Relaxed structures from a DFT study of a free-standing (110) film of 3 cation layers cut from rock salt (Fm-3m) AlN; bare

They can include metastable forms, forms that only their symmetry keeps from distorting, and reference structures, such as a clean host or a free molecule. Many lattices were held, and may come from another functional. Learned potentials proposed many of the starting structures, and made any amorphous part.

A film (3 Al and 3 N atoms), relaxed in r2SCAN+rVV10:
6
Lattice="2.8496 0 0 0 4.0299 0 0 0 16.8" pbc="T T F"
N 1.423 4.027 7.013
Al 1.423 2.012 7.06
N 2.847 2.012 8.4
Al 2.847 4.027 8.4
Al 1.423 2.012 9.74
N 1.423 4.027 9.787
